Relaxed structures from a DFT study of interstitial H near the interface of amorphous HfO2 on amorphous InGaZn4O7

They can include metastable forms and reference structures, such as a clean host or a free molecule. Learned potentials proposed many of the starting structures, and made any amorphous part.

A periodic cell (Ga11HHf40In11O157Zn44, charge +1), relaxed in HSE06:
264
Lattice="11 0 0 0 11 0 0 0 26.5684" pbc="T T T"
O 4.363 8.596 0.139
O 10.911 7.123 0.582
O 2.909 6.487 0.66
In 1.541 2.514 0.811
O 6.748 8.968 0.937
O 9.703 9.517 0.902
Zn 7.328 7.106 1.142
Zn 0.171 10.797 1.057
O 6.157 5.545 1.322
Zn 5.907 1.778 1.421
O 1.33 4.458 1.451
Zn 2.837 8.373 1.464
O 5.157 10.968 1.545
O 1.833 9.958 1.589
In 7.97 10.505 1.592
O 10.911 1.601 1.991
Zn 4.414 6.046 1.966
Zn 3.318 0.055 2.192
Zn 10.171 7.951 2.212
O 7.847 1.429 2.296
O 2.665 1.879 2.445
O 5.455 3.21 2.604
Zn 5.53 9.151 2.553
Ga 9.341 2.36 2.738
O 8.932 4.122 2.666
Zn 6.953 4.371 2.689
O 8.438 7.237 2.797
O 4.223 7.807 2.882
Zn 1.502 5.157 3.202
O 3.481 5.409 3.604
O 7.066 9.947 3.59
Zn 1.018 1.845 3.699
In 3.775 3.212 3.722
O 0.146 6.489 3.665
O 10.282 9.154 3.937
O 4.018 10.572 4.033
In 9.086 5.69 4.12
Zn 5.813 0.243 4.397
O 1.767 3.517 4.425
Zn 8.235 8.657 4.437
O 10 1.872 4.477
O 7.142 4.87 4.611
Ga 3.635 7.032 4.611
O 2.211 8.343 4.606
Zn 10.174 10.939 4.72
Ga 0.429 7.933 4.781
O 5.045 2.075 5.039
O 1.312 0.303 5.095
Ga 2.761 10.02 5.18
Zn 6.407 3.358 5.469
O 8.326 7.177 5.679
O 5.086 7.382 5.687
Zn 1.09 4.664 5.901
O 10.092 4.948 5.86
Zn 9.611 3.047 6.076
Zn 6.571 6.145 6.059
O 8.945 10.422 6.12
O 2.427 6.078 6.236
O 6.054 10.849 6.388
O 0.124 7.916 6.587
Ga 1.23 1.329 6.657
O 7.816 2.416 6.728
Zn 5.414 8.979 6.728
Zn 4.713 1.303 6.769
O 0.499 2.97 6.918
O 5.436 4.521 6.874
O 3.327 9.488 6.892
Ga 7.727 0.507 6.952
In 9.52 6.543 7.327
O 2.898 1.117 7.418
Zn 3.772 5.291 7.426
Zn 10.216 9.553 7.359
Zn 2.036 7.658 7.532
O 0.187 0.256 7.732
O 7.715 5.502 7.998
O 6.408 8.328 8.332
In 6.668 3.646 8.392
O 5.309 2.03 8.485
Ga 2.704 10.438 8.481
Zn 0.678 3.874 8.707
O 7.761 0.262 8.76
O 2.658 4.125 8.833
O 10.743 5.574 8.761
O 3.551 6.884 8.796
O 9.434 8.381 8.752
O 1.528 9.05 8.876
Zn 3.367 2.337 9.186
Zn 4.691 8.342 9.403
Ga 0.304 0.896 9.461
Zn 5.786 0.547 9.614
In 6.813 6.45 9.593
O 4.25 10.231 9.596
O 2.101 0.738 9.847
O 10.766 2.573 9.826
In 7.753 9.348 9.796
O 5.41 4.903 10.004
In 3.346 5.488 10.348
In 10.964 8.903 10.271
O 7.443 3.112 10.389
O 10.194 10.848 10.421
Zn 8.314 1.333 10.472
Ga 10.332 5.908 10.496
O 6.119 7.998 10.816
O 8.479 6.111 10.892
O 4.137 2.055 10.996
O 0.555 7.129 11.122
O 6.94 10.974 11.086
Zn 5.632 3.314 11.277
O 8.969 8.869 11.497
In 3.397 10.96 11.518
Zn 8.462 4.264 11.65
O 10.473 4.549 11.747
Zn 10.834 2.624 11.777
O 2.384 4.554 11.997
O 3.763 6.925 11.997
O 1.686 9.804 12.021
O 9.17 1.571 12.323
Zn 2.071 7.936 12.251
Zn 9.531 10.584 12.287
Zn 2.826 2.665 12.41
Ga 5.237 7.961 12.488
Zn 8.345 7.384 12.554
O 4.771 9.733 12.642
Zn 6.482 10.742 12.944
O 1.099 1.894 13.006
O 5.175 3.929 13.082
Zn 0.609 5.412 13.126
Zn 3.666 5.268 13.289
O 3.73 0.986 13.4
O 6.545 7.029 13.404
O 8.196 4.09 13.57
O 6.667 1.563 13.786
Zn 1.173 10.744 13.765
Ga 8.378 2.265 13.894
O 9.586 6.678 13.889
O 1.473 7.045 13.863
Zn 6.465 5.023 14.018
O 10.269 9.95 13.955
O 7.29 9.589 14.292
Zn 10.826 8.081 14.396
Hf 4.896 2.192 14.571
Zn 4.108 10.216 14.649
O 2.98 3.163 14.724
O 10.97 4.269 14.67
O 4.585 8.253 14.882
Hf 1.041 2.562 15.007
O 2.281 9.589 15.003
O 3.538 5.747 15.086
O 9.502 1.662 15.24
Hf 9.29 5.256 15.324
Hf 6.572 7.884 15.476
Hf 8.84 10.315 15.457
O 1.066 0.707 15.575
O 7.268 5.925 15.579
Hf 2.672 7.55 15.574
O 5.308 3.729 15.888
O 4.801 0.722 15.967
O 8.54 8.374 16.145
O 0.68 7.973 16.214
O 8.183 3.819 16.26
O 7.612 0.567 16.506
Hf 3.364 4.364 16.546
O 10.287 10.013 16.788
O 1.694 3.215 16.863
Hf 1.371 10.184 16.93
O 5.494 6.71 17.048
O 6.057 9.29 16.995
O 9.766 6.035 17.093
O 2.435 6.107 17.244
Hf 8.734 2.161 17.265
Hf 6.549 4.797 17.344
O 3.005 8.743 17.322
Hf 10.124 7.999 17.523
Hf 5.905 0.281 17.644
H 1.583 6.195 17.697
O 1.87 0.672 18.15
O 10.194 3.533 18.131
Hf 4.759 8.235 18.102
O 7.154 2.906 18.305
O 4.609 4.34 18.251
O 10.104 1.061 18.366
Hf 0.843 2.298 18.585
O 7.647 5.831 18.75
O 0.499 9.174 18.714
O 7.473 0.373 19.011
O 8.791 8.677 18.984
O 4.819 10.095 18.951
O 5.075 1.623 19.213
Hf 9.502 5.124 19.205
O 0.23 6.506 19.188
O 2.105 3.858 19.394
Hf 9.288 10.655 19.624
O 5.588 7.512 19.844
Hf 4.093 3.367 19.996
Hf 7.12 2.062 20.317
Hf 7.63 7.729 20.34
O 8.56 3.628 20.397
Hf 1.557 5.522 20.423
Hf 1.146 8.881 20.524
Hf 4.336 0.109 20.57
O 0.465 2.033 20.585
O 2.628 7.429 20.664
O 2.399 10.411 20.678
O 8.869 1.13 20.919
O 10.744 4.676 20.935
O 8.889 6.415 20.991
O 3.259 1.8 21.08
O 5.812 3.513 21.069
O 10.804 10.362 21.073
O 3.437 4.917 21.332
O 8.263 9.546 21.314
O 6.095 0.6 21.475
Hf 9.852 2.751 21.665
Hf 4.616 7.395 21.686
O 4.691 9.474 21.826
Hf 1.532 0.876 21.879
O 10.955 7.876 22.036
O 6.651 7.993 22.194
O 1.3 5.79 22.492
O 5.667 5.907 22.649
Hf 10.035 5.933 22.614
O 7.775 2.569 22.698
Hf 6.542 10.05 22.704
O 1.572 3.045 22.903
Hf 9.873 9.864 22.892
Hf 6.435 4.086 22.977
O 1.457 9.64 22.988
O 10.788 1.094 23.054
O 10.178 3.932 23.327
Hf 2.81 4.467 23.25
O 3.531 7.396 23.393
O 8.158 5.477 23.485
Hf 1.491 7.632 23.504
O 4.56 3.429 23.639
O 8.241 10.862 23.595
O 2.536 0.838 23.694
O 8.863 8.186 23.753
Hf 7.037 7.103 24.122
O 5.685 0.597 24.261
O 6.048 8.926 24.513
Hf 0.364 2.48 24.565
O 10.907 6.71 24.553
Hf 7.676 1.486 24.674
O 10.71 9.697 24.797
Hf 4.048 1.809 24.874
O 2.409 5.689 24.858
Hf 1.802 10.414 24.944
O 7.092 3.558 24.995
Zn 9.019 4.131 25.012
O 9.44 2.081 25.217
O 5.544 6.115 25.259
O 2.081 8.419 25.302
O 2.323 2.944 25.443
Hf 3.859 7.16 25.479
Hf 9.809 8.111 25.69
O 3.608 0.003 25.821
O 10.898 4.121 25.812
O 8.137 7.035 25.922
O 0.832 0.896 26.022
Hf 5.519 10.163 26.115
O 7.222 0.398 26.346
Zn 5.839 4.391 26.295
O 5.007 2.604 26.419
Hf 1.045 5.655 26.428

A periodic cell (Ga11HHf40In11O157Zn44, charge +1), relaxed in HSE06:
264
Lattice="11 0 0 0 11 0 0 0 26.5684" pbc="T T T"
O 4.369 8.632 0.126
O 2.951 6.482 0.624
O 10.955 7.142 0.55
In 1.497 2.534 0.849
O 6.749 8.989 0.939
O 9.702 9.52 0.901
Zn 7.337 7.128 1.13
Zn 0.143 10.819 1.054
O 6.162 5.571 1.316
Zn 5.905 1.813 1.431
O 1.295 4.493 1.447
Zn 2.852 8.383 1.436
O 1.859 9.99 1.438
O 5.159 0.001 1.543
In 7.971 10.52 1.596
O 10.873 1.608 2.016
Zn 4.411 6.041 1.967
Zn 3.308 0.076 2.168
Zn 10.167 7.933 2.193
O 7.817 1.443 2.308
O 2.632 1.885 2.47
Zn 5.522 9.161 2.541
O 5.397 3.253 2.585
O 8.895 4.132 2.686
Zn 6.916 4.388 2.702
Ga 9.306 2.373 2.768
O 8.43 7.251 2.793
O 4.208 7.821 2.866
Zn 1.467 5.178 3.203
O 3.449 5.432 3.606
O 7.045 9.961 3.59
Zn 0.987 1.859 3.721
In 3.739 3.231 3.737
O 0.112 6.508 3.66
O 10.264 9.174 3.928
O 3.981 10.578 4.013
In 9.045 5.705 4.129
Zn 5.775 0.245 4.395
O 1.728 3.542 4.426
Zn 8.216 8.675 4.438
O 9.965 1.883 4.501
O 7.094 4.882 4.625
Ga 3.617 7.055 4.598
O 2.185 8.352 4.597
Zn 10.143 10.947 4.729
Ga 0.4 7.948 4.781
O 5.013 2.087 5.039
O 1.281 0.312 5.096
Ga 2.735 10.032 5.178
Zn 6.369 3.371 5.494
O 8.282 7.19 5.676
O 5.055 7.396 5.686
Zn 1.048 4.683 5.914
O 10.049 4.957 5.86
Zn 9.571 3.061 6.1
Zn 6.524 6.151 6.081
O 8.903 10.42 6.116
O 2.382 6.081 6.277
O 6.01 10.862 6.385
O 0.082 7.924 6.581
Ga 1.192 1.343 6.656
O 7.772 2.422 6.742
Zn 5.366 8.989 6.744
Zn 4.673 1.32 6.774
Ga 7.686 0.511 6.944
O 0.47 2.986 6.926
O 5.368 4.516 6.899
O 3.302 9.505 6.887
In 9.468 6.557 7.324
O 2.857 1.127 7.413
Zn 10.182 9.558 7.36
Zn 3.711 5.292 7.493
Zn 1.988 7.642 7.559
O 0.134 0.274 7.719
O 7.648 5.513 7.994
O 6.349 8.335 8.345
In 6.593 3.651 8.42
O 5.243 2.023 8.515
Ga 2.668 10.449 8.473
Zn 0.651 3.881 8.723
O 10.691 5.569 8.734
O 9.395 8.384 8.748
O 7.703 0.252 8.751
O 2.618 4.138 8.914
O 3.502 6.879 8.851
O 1.479 9.069 8.853
Zn 3.324 2.342 9.218
Ga 0.26 0.908 9.449
Zn 4.639 8.343 9.445
Zn 5.752 0.517 9.599
In 6.75 6.451 9.6
O 4.2 10.238 9.6
O 2.058 0.758 9.838
O 10.702 2.578 9.814
In 7.708 9.334 9.793
O 5.367 4.893 10.046
In 10.935 8.927 10.277
Zn 8.258 1.328 10.44
O 7.368 3.1 10.398
O 10.135 10.864 10.398
In 3.32 5.503 10.454
Ga 10.285 5.914 10.464
O 6.078 7.986 10.837
O 8.436 6.108 10.875
O 4.061 2.073 11.064
O 0.507 7.127 11.086
O 6.901 10.964 11.087
Zn 5.565 3.326 11.348
O 8.937 8.868 11.483
In 3.342 10.96 11.529
Zn 8.438 4.245 11.598
O 10.432 4.543 11.709
Zn 10.749 2.606 11.768
O 3.714 6.926 12.035
O 1.612 9.804 11.955
O 2.308 4.606 12.085
Zn 2.053 7.947 12.165
O 9.076 1.573 12.299
Zn 9.452 10.601 12.258
Zn 2.707 2.666 12.376
Zn 8.319 7.386 12.526
Ga 5.176 7.942 12.528
O 4.729 9.724 12.601
Zn 6.403 10.752 12.943
O 1 1.815 12.976
Zn 0.57 5.428 13.067
O 5.133 3.981 13.168
O 6.551 7.044 13.394
O 3.687 0.888 13.474
O 8.188 4.083 13.526
Zn 3.467 5.056 13.657
Zn 1.065 10.831 13.705
O 6.535 1.593 13.783
Zn 6.498 5.104 13.84
O 1.412 7.093 13.777
Ga 8.263 2.251 13.864
O 9.539 6.647 13.881
O 10.218 9.931 13.901
O 7.189 9.578 14.306
O 2.925 3.165 14.384
Zn 10.767 8.079 14.35
Hf 4.774 2.177 14.638
Zn 4.07 10.209 14.609
O 10.917 4.258 14.653
O 4.518 8.176 14.749
O 2.167 9.681 14.928
Hf 1.106 2.654 14.975
O 9.319 1.496 15.175
Hf 9.242 5.234 15.305
Hf 2.581 7.675 15.437
Hf 8.776 10.262 15.408
O 3.099 5.718 15.473
O 7.216 5.843 15.542
Hf 6.514 7.833 15.519
O 0.987 0.827 15.62
O 4.782 0.669 16.016
O 5.034 3.713 16.034
O 8.152 3.692 16.139
O 8.474 8.311 16.136
O 0.639 7.803 16.179
O 7.577 0.411 16.579
O 10.298 9.923 16.666
O 1.795 3.281 16.805
Hf 1.339 10.246 16.896
O 5.434 6.558 17.029
O 5.882 9.097 17.017
Hf 8.742 2.045 17.188
Hf 3.316 4.613 17.17
Hf 6.505 4.587 17.172
O 9.585 5.994 17.162
O 2.929 8.741 17.196
Hf 10.139 7.965 17.514
Hf 5.855 0.065 17.666
O 10.235 3.495 18.034
O 1.94 0.68 18.111
Hf 4.522 7.934 18.186
O 10.153 1.009 18.289
O 7.219 2.811 18.257
O 2.985 6.237 18.353
Hf 0.897 2.285 18.511
O 4.872 4.257 18.469
O 0.429 9.281 18.687
O 7.528 5.57 18.835
O 7.466 0.258 19.049
O 8.781 8.67 18.952
O 4.719 9.9 18.979
O 5.099 1.512 19.217
O 2.302 3.826 19.178
Hf 9.618 5.086 19.158
O 0.182 6.647 19.156
H 7.099 5.149 19.595
Hf 9.343 10.63 19.588
O 5.695 7.487 19.869
Hf 4.181 3.269 20.09
Hf 1.814 5.695 20.072
Hf 7.183 2 20.29
O 8.625 3.648 20.357
Hf 7.688 7.859 20.429
O 0.595 2.043 20.518
Hf 1.129 8.912 20.478
Hf 4.368 0.027 20.561
O 2.406 10.417 20.64
O 10.91 4.675 20.745
O 2.717 7.586 20.655
O 8.955 1.16 20.837
O 8.918 6.422 20.902
O 5.92 3.498 21.058
O 10.857 10.415 21.068
O 3.342 1.734 21.179
O 3.51 4.96 21.202
O 8.366 9.586 21.328
O 6.143 0.586 21.462
Hf 9.964 2.772 21.586
Hf 4.694 7.45 21.695
Hf 1.577 0.845 21.88
O 4.703 9.505 21.908
O 10.946 7.981 22.027
O 6.691 8.085 22.242
O 1.373 5.924 22.31
Hf 10.176 5.929 22.457
O 5.758 5.936 22.594
O 7.838 2.591 22.681
Hf 6.547 10.137 22.803
O 1.674 3.17 22.921
Hf 9.912 9.932 22.902
O 10.812 1.179 22.98
Hf 6.515 4.114 22.971
O 1.518 9.726 23.003
Hf 2.871 4.629 23.13
O 10.268 3.984 23.205
O 8.261 5.548 23.439
O 3.566 7.338 23.361
Hf 1.525 7.695 23.456
O 4.593 3.507 23.608
O 8.281 10.946 23.583
O 2.412 0.96 23.783
O 8.847 8.327 23.808
Hf 7.11 7.136 24.131
O 5.72 0.623 24.238
Hf 0.48 2.5 24.53
O 10.939 6.762 24.466
O 6.046 8.94 24.548
Hf 7.734 1.556 24.688
O 2.427 5.715 24.812
O 10.759 9.746 24.807
Hf 4.05 1.907 24.865
Zn 9.111 4.204 24.897
O 7.162 3.627 24.964
Hf 1.831 10.447 25.015
O 9.513 2.146 25.147
O 5.591 6.145 25.231
O 2.133 8.431 25.264
Hf 3.898 7.184 25.459
O 2.376 2.956 25.554
O 10.961 4.157 25.724
Hf 9.85 8.14 25.666
O 3.656 0.066 25.788
O 8.186 7.046 25.927
O 0.821 0.93 26.047
Hf 5.537 10.208 26.117
O 7.266 0.42 26.334
Zn 5.897 4.436 26.272
O 5.108 2.628 26.371
Hf 1.088 5.671 26.395

A periodic cell (Ga11HHf40In11O157Zn44, net moment 1 μB), relaxed in HSE06:
264
Lattice="11 0 0 0 11 0 0 0 26.5684" pbc="T T T"
O 4.391 8.642 0.109
O 10.951 7.118 0.547
O 2.952 6.497 0.638
In 1.467 2.526 0.849
O 6.789 8.973 0.878
O 9.721 9.501 0.877
Zn 0.16 10.798 1.049
Zn 7.342 7.1 1.098
O 6.172 5.545 1.322
Zn 5.902 1.803 1.412
Zn 2.853 8.392 1.389
O 1.301 4.491 1.461
O 1.863 9.986 1.495
In 7.99 10.518 1.548
O 5.164 10.989 1.493
Zn 4.413 6.026 1.938
O 10.866 1.594 2.018
Zn 3.326 0.084 2.161
Zn 10.174 7.92 2.182
O 7.818 1.437 2.276
O 2.622 1.882 2.476
Zn 5.55 9.176 2.452
O 5.388 3.232 2.586
O 8.887 4.12 2.695
Zn 6.907 4.368 2.708
Ga 9.3 2.362 2.763
O 8.431 7.242 2.779
O 4.251 7.835 2.821
Zn 1.477 5.187 3.212
O 3.458 5.458 3.616
O 7.055 9.96 3.553
Zn 0.985 1.858 3.722
In 3.732 3.227 3.738
O 0.111 6.505 3.668
O 10.271 9.166 3.922
O 3.985 10.578 4.007
In 9.034 5.702 4.127
Zn 5.782 0.222 4.39
O 1.728 3.546 4.436
Zn 8.208 8.657 4.398
O 9.959 1.876 4.497
Ga 3.686 7.122 4.513
O 7.077 4.881 4.628
O 2.204 8.344 4.61
Zn 10.137 10.938 4.721
Ga 0.411 7.944 4.783
O 5.005 2.082 5.04
O 1.28 0.311 5.099
Ga 2.74 10.04 5.177
Zn 6.35 3.372 5.504
O 8.266 7.194 5.666
O 5.053 7.41 5.687
Zn 1.016 4.668 5.93
O 10.017 4.951 5.862
Zn 9.551 3.053 6.096
Zn 6.513 6.15 6.087
O 8.904 10.44 6.121
O 2.293 6.044 6.385
O 6.016 10.862 6.377
O 0.054 7.933 6.576
Ga 1.184 1.341 6.66
O 7.759 2.43 6.744
Zn 4.664 1.305 6.771
Zn 5.353 8.998 6.767
Ga 7.681 0.52 6.949
O 0.438 2.974 6.932
O 5.352 4.526 6.903
O 3.328 9.556 6.883
In 9.448 6.564 7.32
O 2.848 1.153 7.424
Zn 10.168 9.564 7.363
Zn 3.687 5.282 7.503
Zn 1.925 7.582 7.614
O 0.143 0.264 7.729
O 7.625 5.534 7.997
In 6.575 3.668 8.431
O 6.336 8.348 8.368
O 5.245 2.025 8.503
Ga 2.663 10.45 8.472
Zn 0.64 3.889 8.725
O 10.672 5.576 8.733
O 7.7 0.263 8.756
O 9.388 8.39 8.753
O 1.479 9.059 8.849
O 2.603 4.134 8.931
O 3.502 6.884 8.886
Zn 3.321 2.345 9.215
Ga 0.254 0.914 9.455
Zn 4.627 8.354 9.481
Zn 5.74 0.537 9.618
In 6.733 6.463 9.619
O 4.194 10.25 9.604
O 2.05 0.754 9.843
O 10.694 2.583 9.817
In 7.7 9.344 9.803
O 5.358 4.895 10.043
In 10.935 8.936 10.287
Zn 8.255 1.355 10.434
O 7.368 3.123 10.404
O 10.123 10.865 10.392
In 3.312 5.499 10.468
Ga 10.268 5.923 10.464
O 8.423 6.119 10.883
O 6.059 7.987 10.869
O 4.077 2.084 11.045
O 0.508 7.127 11.075
O 6.904 10.981 11.092
Zn 5.571 3.344 11.368
O 8.926 8.864 11.487
In 3.328 10.977 11.536
Zn 8.42 4.268 11.635
O 10.418 4.556 11.711
Zn 10.762 2.627 11.774
O 1.595 9.804 11.937
O 2.297 4.602 12.087
O 3.705 6.909 12.08
Zn 2.048 7.954 12.17
Zn 9.416 10.615 12.24
O 9.078 1.598 12.292
Zn 2.747 2.671 12.4
Zn 8.294 7.388 12.55
Ga 5.159 7.948 12.579
O 4.707 9.736 12.588
Zn 6.365 10.784 12.941
O 1.02 1.834 12.972
Zn 0.548 5.451 13.075
O 5.141 4.013 13.17
O 6.536 7.03 13.428
O 3.72 0.938 13.456
O 8.176 4.1 13.559
Zn 3.478 5.11 13.629
Zn 1.041 10.861 13.692
O 6.536 1.618 13.779
O 1.383 7.121 13.781
Ga 8.264 2.271 13.86
O 9.545 6.658 13.884
O 10.196 9.972 13.879
Zn 6.486 5.086 13.976
Zn 10.737 8.122 14.337
O 7.161 9.593 14.284
O 2.951 3.199 14.402
O 10.924 4.265 14.637
Zn 4.067 10.262 14.611
Hf 4.802 2.236 14.675
O 4.506 8.204 14.728
O 2.177 9.726 14.896
Hf 1.13 2.69 14.982
O 9.295 1.526 15.182
Hf 9.275 5.258 15.35
O 3.097 5.758 15.444
Hf 2.566 7.715 15.425
Hf 8.733 10.33 15.373
Hf 6.5 7.846 15.529
O 0.966 0.857 15.595
O 7.264 5.894 15.613
O 4.764 0.695 16.017
O 5.101 3.771 16.036
O 8.463 8.348 16.109
O 8.19 3.762 16.234
O 0.634 7.952 16.16
O 7.529 0.464 16.547
O 10.236 10.001 16.622
O 1.824 3.307 16.804
Hf 1.296 10.274 16.863
O 5.388 6.572 17.016
O 5.864 9.107 17.004
Hf 3.379 4.623 17.119
O 9.818 6.03 17.131
Hf 8.724 2.067 17.225
O 2.887 8.766 17.193
Hf 6.589 4.707 17.365
Hf 10.08 8.043 17.463
Hf 5.839 0.071 17.663
O 10.248 3.506 18.046
O 1.93 0.694 18.074
Hf 4.467 7.929 18.182
O 10.14 1.031 18.299
O 7.236 2.857 18.328
O 2.976 6.218 18.306
Hf 0.899 2.297 18.51
O 4.88 4.256 18.494
O 0.305 9.397 18.647
O 7.686 5.805 18.735
O 8.733 8.656 18.919
O 7.487 0.284 19.007
O 4.717 9.884 18.957
O 5.079 1.482 19.207
O 2.317 3.791 19.199
Hf 9.568 5.093 19.177
O 0.32 6.862 19.329
Hf 9.349 10.595 19.567
O 5.616 7.444 19.829
Hf 4.169 3.213 20.078
Hf 1.857 5.675 20.07
Hf 7.198 1.972 20.314
Hf 7.652 7.654 20.296
O 8.65 3.629 20.367
Hf 1.057 8.754 20.364
O 0.626 1.988 20.514
O 2.758 7.568 20.601
O 2.388 10.293 20.567
Hf 4.346 10.961 20.552
O 10.958 4.659 20.715
O 8.976 1.113 20.842
H 6.88 5.465 20.795
O 9.051 6.418 20.89
O 5.877 3.392 21.102
O 10.867 10.33 21.052
O 3.318 1.651 21.175
O 3.567 4.988 21.174
O 8.336 9.5 21.29
O 6.153 0.503 21.422
Hf 10.007 2.726 21.562
Hf 4.675 7.388 21.67
Hf 1.571 0.697 21.834
O 4.716 9.437 21.887
O 10.948 7.994 22.072
O 6.704 7.947 22.154
O 1.405 5.957 22.303
Hf 10.24 5.885 22.439
O 7.841 2.533 22.649
O 5.646 5.886 22.73
Hf 6.602 10.018 22.698
Hf 9.873 9.861 22.846
O 10.84 1.165 22.935
Hf 6.545 4.083 22.944
O 1.746 3.295 22.988
O 1.629 9.737 23.013
Hf 2.979 4.707 23.135
O 10.291 3.945 23.182
O 8.251 5.507 23.38
O 3.539 7.323 23.357
Hf 1.516 7.724 23.471
O 8.275 10.894 23.544
O 4.624 3.48 23.62
O 2.343 1.013 23.779
O 8.811 8.289 23.802
Hf 7.102 7.074 24.11
O 5.725 0.598 24.228
Hf 0.547 2.478 24.481
O 10.948 6.722 24.475
O 6.047 8.892 24.483
Hf 7.748 1.517 24.628
O 10.777 9.666 24.73
Hf 4.054 1.898 24.844
O 7.182 3.6 24.936
Zn 9.139 4.141 24.876
O 2.462 5.696 24.852
Hf 1.834 10.447 24.998
O 9.535 2.11 25.083
O 5.595 6.149 25.297
O 2.128 8.426 25.291
Hf 3.904 7.188 25.454
O 2.399 2.908 25.606
Hf 9.846 8.099 25.642
O 3.661 0.036 25.738
O 10.989 4.114 25.727
O 8.202 6.973 25.905
O 0.809 0.892 26.044
Hf 5.562 10.202 26.035
O 7.29 0.394 26.294
Zn 5.911 4.411 26.25
O 5.124 2.611 26.357
Hf 1.091 5.649 26.39
